Relaxed structures from a DFT study of octafluorocyclobutane adsorbed on bare bixbyite In2O3(111)

They can include metastable forms and reference structures, such as a clean host or a free molecule. Learned potentials proposed many of the starting structures, and made any amorphous part.

A slab (C4F8In48O72), relaxed in r2SCAN+rVV10 with the first 40 atoms held:
132
Lattice="14.3236 0 0 -7.1618 12.4046 0 0 0 29" pbc="T T F"
O -0.072 6.263 5
O 1.769 9.211 5
O -1.705 9.331 5
O 3.417 6.011 5.369
O -3.668 6.436 5.37
O 0.243 12.359 5.369
O 10.505 0.03 5.508
O 8.788 2.981 5.468
O 1.933 3.287 5.507
O 5.347 3.3 5.468
O 7.343 6.12 5.468
O 9.039 9.083 5.508
In -0.003 8.268 5.784
In 6.966 1.944 5.857
In 9.152 5.06 5.857
In 5.36 5.396 5.857
In -1.804 5.543 5.966
In 3.259 8.071 5.965
In -1.462 11.191 5.966
In 10.611 2.016 6.104
In 3.6 2.203 6.105
In 1.517 5.307 6.093
In 7.268 8.181 6.105
In -3.327 8.433 6.094
In 1.802 11.065 6.093
In 0.326 2.225 6.333
In -5.4 11.005 6.333
In 5.066 11.575 6.333
O 1.904 0.682 6.372
O 12.775 1.308 6.37
O 6.798 10.41 6.373
O 5.116 0.781 6.595
O 11.085 4.04 6.595
O 5.277 7.579 6.595
O -0.346 4.232 6.854
O 3.665 9.989 6.854
O -3.326 10.585 6.854
O 1.596 7.308 7.069
O -1.633 7.364 7.07
O 0.03 10.133 7.069
O 7.218 2.199 7.958
O 5.455 5.05 7.958
O 8.807 5.152 7.959
O 10.518 1.814 8.234
O 3.47 2.386 8.234
O 7.49 8.201 8.235
O 1.929 4.866 8.372
O -3.917 8.295 8.369
O 1.976 11.643 8.368
O 0.308 1.988 8.468
O -5.599 11.138 8.468
O 5.281 11.68 8.468
In 2.044 0.825 8.828
In 5.348 1.29 8.755
In 12.581 1.359 8.831
In 10.528 3.987 8.754
In 5.603 7.123 8.753
In 6.849 10.216 8.829
In -0.004 4.134 8.974
In 7.16 4.133 8.973
In -3.585 10.335 8.974
In 3.577 10.335 8.972
In 1.735 6.908 9.12
In -2.052 7.443 9.117
In 0.304 10.456 9.12
In 8.716 1.143 9.191
In 3.791 4.281 9.191
In 8.97 6.976 9.193
O -0.319 6.278 9.479
O 1.875 8.994 9.477
O -1.573 9.532 9.479
O -1.936 3.4 9.581
O 5.18 9.027 9.578
O -3.255 12.376 9.576
O 6.829 0.069 9.711
O 10.848 5.882 9.715
O 3.804 6.453 9.71
O 5.512 3.115 9.988
O 8.866 3.218 9.989
O 7.101 6.068 9.989
O 1.626 0.904 10.879
O 12.721 0.96 10.881
O 7.124 10.54 10.879
O 0.339 4.036 11.096
O -3.844 10.085 11.094
O 3.494 10.68 11.088
O 9.043 0.69 11.35
O 3.236 4.227 11.353
O 9.201 7.485 11.355
In -0.33 6.044 11.613
O 1.548 6.956 11.557
O -1.909 7.586 11.584
In 2.087 9.099 11.614
In -1.768 9.669 11.614
O 0.352 10.264 11.564
In 7.054 0.085 11.843
In 10.72 6.065 11.844
In 3.711 6.253 11.838
In -3.843 12.242 11.849
In -1.525 2.96 11.857
In 5.352 9.605 11.85
In 11.057 0.191 11.98
In 1.797 2.726 11.982
In 8.618 9.481 11.981
In 8.959 2.869 12.089
In 5.166 3.207 12.088
In 7.354 6.323 12.09
In 7.157 12.403 12.164
O -1.936 4.981 12.445
O 3.812 8.236 12.448
O -1.89 11.598 12.425
O 6.975 2.149 12.481
O 8.974 4.967 12.484
O 5.532 5.287 12.483
O 3.659 1.834 12.585
O 10.9 2.252 12.59
O 6.913 8.313 12.582
O -5.463 11.342 12.949
O 0.065 2.004 12.951
O 5.386 11.459 12.952
F 2.358 10.765 13.89
F 1.138 8.433 14.22
F -1.023 9.858 14.715
F 0.297 12.195 14.667
C 2.011 10.522 15.175
C 1.223 9.172 15.343
C 0.724 11.324 15.595
C -0.091 9.977 15.668
F 3.058 10.67 15.966
F 1.66 8.421 16.347
F 0.842 11.934 16.77
F -0.614 9.717 16.861

A slab (C4F8In48O72), relaxed in r2SCAN+rVV10 with the first 40 atoms held:
132
Lattice="14.3236 0 0 -7.1618 12.4046 0 0 0 29" pbc="T T F"
O -0.072 6.263 5
O 1.769 9.211 5
O -1.705 9.331 5
O 3.417 6.011 5.369
O -3.668 6.436 5.37
O 0.243 12.359 5.369
O 10.505 0.03 5.508
O 8.788 2.981 5.468
O 1.933 3.287 5.507
O 5.347 3.3 5.468
O 7.343 6.12 5.468
O 9.039 9.083 5.508
In -0.003 8.268 5.784
In 6.966 1.944 5.857
In 9.152 5.06 5.857
In 5.36 5.396 5.857
In -1.804 5.543 5.966
In 3.259 8.071 5.965
In -1.462 11.191 5.966
In 10.611 2.016 6.104
In 3.6 2.203 6.105
In 1.517 5.307 6.093
In 7.268 8.181 6.105
In -3.327 8.433 6.094
In 1.802 11.065 6.093
In 0.326 2.225 6.333
In -5.4 11.005 6.333
In 5.066 11.575 6.333
O 1.904 0.682 6.372
O 12.775 1.308 6.37
O 6.798 10.41 6.373
O 5.116 0.781 6.595
O 11.085 4.04 6.595
O 5.277 7.579 6.595
O -0.346 4.232 6.854
O 3.665 9.989 6.854
O -3.326 10.585 6.854
O 1.596 7.308 7.069
O -1.633 7.364 7.07
O 0.03 10.133 7.069
O 7.218 2.197 7.958
O 5.452 5.051 7.959
O 8.803 5.151 7.957
O 10.516 1.812 8.234
O 3.471 2.385 8.234
O 7.49 8.202 8.233
O 1.931 4.866 8.368
O -3.914 8.297 8.37
O 1.977 11.642 8.37
O 0.309 1.988 8.467
O -5.597 11.14 8.468
O 5.28 11.68 8.468
In 2.045 0.825 8.83
In 5.348 1.289 8.755
In 12.582 1.361 8.829
In 10.526 3.985 8.752
In 5.601 7.124 8.754
In 6.851 10.218 8.827
In -0.003 4.135 8.973
In 7.158 4.133 8.973
In -3.583 10.337 8.974
In 3.578 10.336 8.975
In 1.739 6.908 9.116
In -2.05 7.444 9.121
In 0.308 10.454 9.118
In 8.716 1.143 9.193
In 3.79 4.279 9.192
In 8.97 6.977 9.189
O -0.306 6.284 9.481
O 1.875 8.991 9.486
O -1.569 9.539 9.478
O -1.937 3.401 9.576
O 5.181 9.031 9.574
O -3.252 12.377 9.581
O 6.83 0.065 9.714
O 10.845 5.879 9.706
O 3.799 6.454 9.712
O 5.513 3.113 9.989
O 8.864 3.216 9.988
O 7.098 6.07 9.987
O 1.629 0.907 10.88
O 12.724 0.962 10.879
O 7.129 10.541 10.877
O 0.337 4.036 11.09
O -3.84 10.089 11.095
O 3.491 10.686 11.094
O 3.236 4.226 11.349
O 9.2 7.485 11.348
O 9.041 0.689 11.353
O -1.921 7.582 11.546
In -0.334 6.043 11.616
O 1.544 6.961 11.615
In 2.094 9.096 11.62
In -1.766 9.665 11.612
O 0.359 10.259 11.584
In 7.051 0.083 11.843
In 10.715 6.06 11.834
In 3.713 6.25 11.844
In -1.524 2.963 11.852
In 5.36 9.61 11.85
In -3.839 12.242 11.856
In 11.061 0.197 11.98
In 1.797 2.732 11.981
In 8.621 9.482 11.98
In 8.957 2.87 12.089
In 5.166 3.207 12.089
In 7.354 6.325 12.088
In -0.001 0.003 12.162
O -1.944 4.981 12.44
O 3.83 8.239 12.424
O -1.884 11.587 12.444
O 6.973 2.144 12.483
O 8.97 4.966 12.479
O 5.535 5.285 12.483
O 3.66 1.835 12.588
O 10.901 2.256 12.581
O 6.92 8.315 12.583
O -5.462 11.343 12.949
O 5.39 11.463 12.948
O 0.067 2.009 12.951
F 0.895 5.046 14.05
F -0.289 7.404 14.129
F 2.842 5.974 14.448
F 1.627 8.387 14.537
C 1.548 5.946 14.802
C 0.845 7.353 14.851
C 1.311 5.771 16.349
C 0.597 7.176 16.395
F 0.518 4.748 16.655
F -0.693 7.116 16.723
F 2.441 5.72 17.052
F 1.229 8.08 17.14

A slab (C4F8In48O72), relaxed in r2SCAN+rVV10 with the first 40 atoms held:
132
Lattice="14.3236 0 0 -7.1618 12.4046 0 0 0 29" pbc="T T F"
O -0.072 6.263 5
O 1.769 9.211 5
O -1.705 9.331 5
O 3.417 6.011 5.369
O -3.668 6.436 5.37
O 0.243 12.359 5.369
O 10.505 0.03 5.508
O 8.788 2.981 5.468
O 1.933 3.287 5.507
O 5.347 3.3 5.468
O 7.343 6.12 5.468
O 9.039 9.083 5.508
In -0.003 8.268 5.784
In 6.966 1.944 5.857
In 9.152 5.06 5.857
In 5.36 5.396 5.857
In -1.804 5.543 5.966
In 3.259 8.071 5.965
In -1.462 11.191 5.966
In 10.611 2.016 6.104
In 3.6 2.203 6.105
In 1.517 5.307 6.093
In 7.268 8.181 6.105
In -3.327 8.433 6.094
In 1.802 11.065 6.093
In 0.326 2.225 6.333
In -5.4 11.005 6.333
In 5.066 11.575 6.333
O 1.904 0.682 6.372
O 12.775 1.308 6.37
O 6.798 10.41 6.373
O 5.116 0.781 6.595
O 11.085 4.04 6.595
O 5.277 7.579 6.595
O -0.346 4.232 6.854
O 3.665 9.989 6.854
O -3.326 10.585 6.854
O 1.596 7.308 7.069
O -1.633 7.364 7.07
O 0.03 10.133 7.069
O 7.218 2.2 7.958
O 5.453 5.051 7.959
O 8.806 5.152 7.958
O 10.517 1.814 8.234
O 3.472 2.386 8.234
O 7.489 8.201 8.235
O 1.932 4.865 8.37
O -3.916 8.293 8.368
O 1.977 11.643 8.371
O 0.309 1.988 8.467
O -5.598 11.139 8.467
O 5.281 11.679 8.468
In 2.046 0.825 8.827
In 5.348 1.292 8.754
In 12.581 1.36 8.83
In 10.527 3.986 8.755
In 5.602 7.124 8.755
In 6.851 10.216 8.83
In -0.002 4.133 8.974
In 7.159 4.135 8.974
In -3.584 10.334 8.972
In 3.578 10.335 8.974
In 1.738 6.906 9.117
In -2.051 7.44 9.12
In 0.307 10.454 9.121
In 8.716 1.143 9.192
In 3.792 4.28 9.194
In 8.97 6.977 9.193
O -0.312 6.277 9.479
O 1.882 8.989 9.477
O -1.572 9.532 9.475
O -1.935 3.401 9.579
O 5.18 9.028 9.58
O -3.251 12.377 9.578
O 6.828 0.071 9.712
O 10.844 5.879 9.715
O 3.802 6.452 9.716
O 5.512 3.116 9.99
O 8.864 3.216 9.99
O 7.101 6.07 9.99
O 1.628 0.903 10.877
O 12.723 0.96 10.88
O 7.128 10.538 10.88
O 0.342 4.034 11.096
O -3.841 10.09 11.088
O 3.492 10.683 11.095
O 9.042 0.69 11.354
O 3.235 4.225 11.357
O 9.203 7.487 11.355
O 0.359 10.269 11.541
In -0.331 6.041 11.615
O 1.542 6.96 11.582
O -1.911 7.578 11.56
In 2.088 9.098 11.611
In -1.769 9.658 11.611
In 7.052 0.086 11.839
In 10.72 6.065 11.845
In 3.707 6.252 11.845
In -3.84 12.238 11.843
In -1.522 2.961 11.856
In 5.355 9.606 11.855
In 11.06 0.196 11.983
In 1.8 2.723 11.983
In 8.623 9.481 11.984
In 8.959 2.871 12.091
In 5.167 3.206 12.091
In 7.354 6.324 12.091
In 7.159 12.403 12.162
O -1.938 4.979 12.444
O 3.812 8.238 12.442
O -1.88 11.584 12.443
O 6.975 2.145 12.484
O 8.972 4.967 12.481
O 5.531 5.287 12.482
O 3.664 1.826 12.581
O 10.902 2.256 12.582
O 6.916 8.315 12.585
O 0.068 2.003 12.95
O -5.462 11.344 12.949
O 5.388 11.461 12.95
F -3.15 9.6 14.116
F -0.544 9.358 14.3
F -0.393 11.455 14.939
C -2.603 10.329 15.116
C -1.03 10.306 15.135
F -3.128 11.54 15.164
F -2.934 8.29 16.378
C -2.615 9.585 16.503
C -1.064 9.803 16.622
F -0.343 8.712 16.875
F -3.351 10.156 17.45
F -0.753 10.777 17.483

A slab (C4F8In48O72), relaxed in r2SCAN+rVV10 with the first 40 atoms held:
132
Lattice="14.3236 0 0 -7.1618 12.4046 0 0 0 29" pbc="T T F"
O -0.072 6.263 5
O 1.769 9.211 5
O -1.705 9.331 5
O 3.417 6.011 5.369
O -3.668 6.436 5.37
O 0.243 12.359 5.369
O 10.505 0.03 5.508
O 8.788 2.981 5.468
O 1.933 3.287 5.507
O 5.347 3.3 5.468
O 7.343 6.12 5.468
O 9.039 9.083 5.508
In -0.003 8.268 5.784
In 6.966 1.944 5.857
In 9.152 5.06 5.857
In 5.36 5.396 5.857
In -1.804 5.543 5.966
In 3.259 8.071 5.965
In -1.462 11.191 5.966
In 10.611 2.016 6.104
In 3.6 2.203 6.105
In 1.517 5.307 6.093
In 7.268 8.181 6.105
In -3.327 8.433 6.094
In 1.802 11.065 6.093
In 0.326 2.225 6.333
In -5.4 11.005 6.333
In 5.066 11.575 6.333
O 1.904 0.682 6.372
O 12.775 1.308 6.37
O 6.798 10.41 6.373
O 5.116 0.781 6.595
O 11.085 4.04 6.595
O 5.277 7.579 6.595
O -0.346 4.232 6.854
O 3.665 9.989 6.854
O -3.326 10.585 6.854
O 1.596 7.308 7.069
O -1.633 7.364 7.07
O 0.03 10.133 7.069
O 7.218 2.2 7.958
O 5.453 5.051 7.959
O 8.805 5.151 7.958
O 10.517 1.814 8.234
O 3.471 2.386 8.234
O 7.488 8.201 8.235
O 1.931 4.865 8.371
O -3.916 8.294 8.368
O 1.978 11.643 8.371
O 0.308 1.987 8.468
O -5.598 11.139 8.467
O 5.281 11.679 8.468
In 2.046 0.824 8.828
In 5.348 1.29 8.754
In 12.581 1.36 8.831
In 10.527 3.986 8.755
In 5.601 7.124 8.755
In 6.85 10.217 8.83
In -0.002 4.133 8.975
In 7.159 4.134 8.974
In -3.583 10.335 8.973
In 3.579 10.335 8.974
In 1.738 6.906 9.117
In -2.051 7.441 9.12
In 0.307 10.454 9.121
In 8.716 1.143 9.192
In 3.791 4.28 9.194
In 8.97 6.977 9.192
O -0.311 6.277 9.479
O 1.881 8.989 9.479
O -1.571 9.533 9.476
O -1.935 3.401 9.58
O 5.18 9.028 9.58
O -3.252 12.377 9.576
O 6.83 0.07 9.711
O 10.845 5.879 9.713
O 3.802 6.452 9.716
O 5.512 3.115 9.991
O 8.864 3.216 9.99
O 7.1 6.069 9.99
O 1.629 0.903 10.879
O 12.723 0.96 10.881
O 7.126 10.539 10.88
O 0.34 4.035 11.097
O -3.843 10.089 11.089
O 3.492 10.683 11.096
O 9.042 0.69 11.355
O 3.235 4.224 11.357
O 9.201 7.486 11.353
O 0.36 10.266 11.55
In -0.332 6.042 11.614
O 1.542 6.959 11.583
O -1.912 7.578 11.557
In 2.089 9.097 11.613
In -1.768 9.66 11.613
In 7.052 0.085 11.84
In 10.719 6.064 11.841
In 3.707 6.251 11.845
In -3.84 12.237 11.848
In -1.522 2.961 11.857
In 5.355 9.606 11.856
In 11.059 0.196 11.983
In 1.799 2.724 11.984
In 8.622 9.48 11.982
In 8.958 2.871 12.091
In 5.166 3.205 12.092
In 7.353 6.324 12.091
In 7.159 12.403 12.163
O -1.938 4.982 12.448
O 3.812 8.238 12.443
O -1.881 11.587 12.428
O 6.974 2.145 12.486
O 8.972 4.967 12.483
O 5.531 5.287 12.483
O 3.662 1.828 12.587
O 10.902 2.257 12.582
O 6.916 8.314 12.585
O 0.067 2.004 12.951
O -5.465 11.342 12.951
O 5.387 11.461 12.951
F -3.283 9.433 14.047
F -0.661 9.197 14.232
F -3.178 11.984 15.028
F -0.489 11.718 15.102
C -2.829 9.56 15.313
C -1.267 9.421 15.419
C -2.735 11.044 15.846
C -1.162 10.907 15.924
F -3.501 8.732 16.105
F -0.862 8.513 16.301
F -3.294 11.174 17.053
F -0.674 11.009 17.16
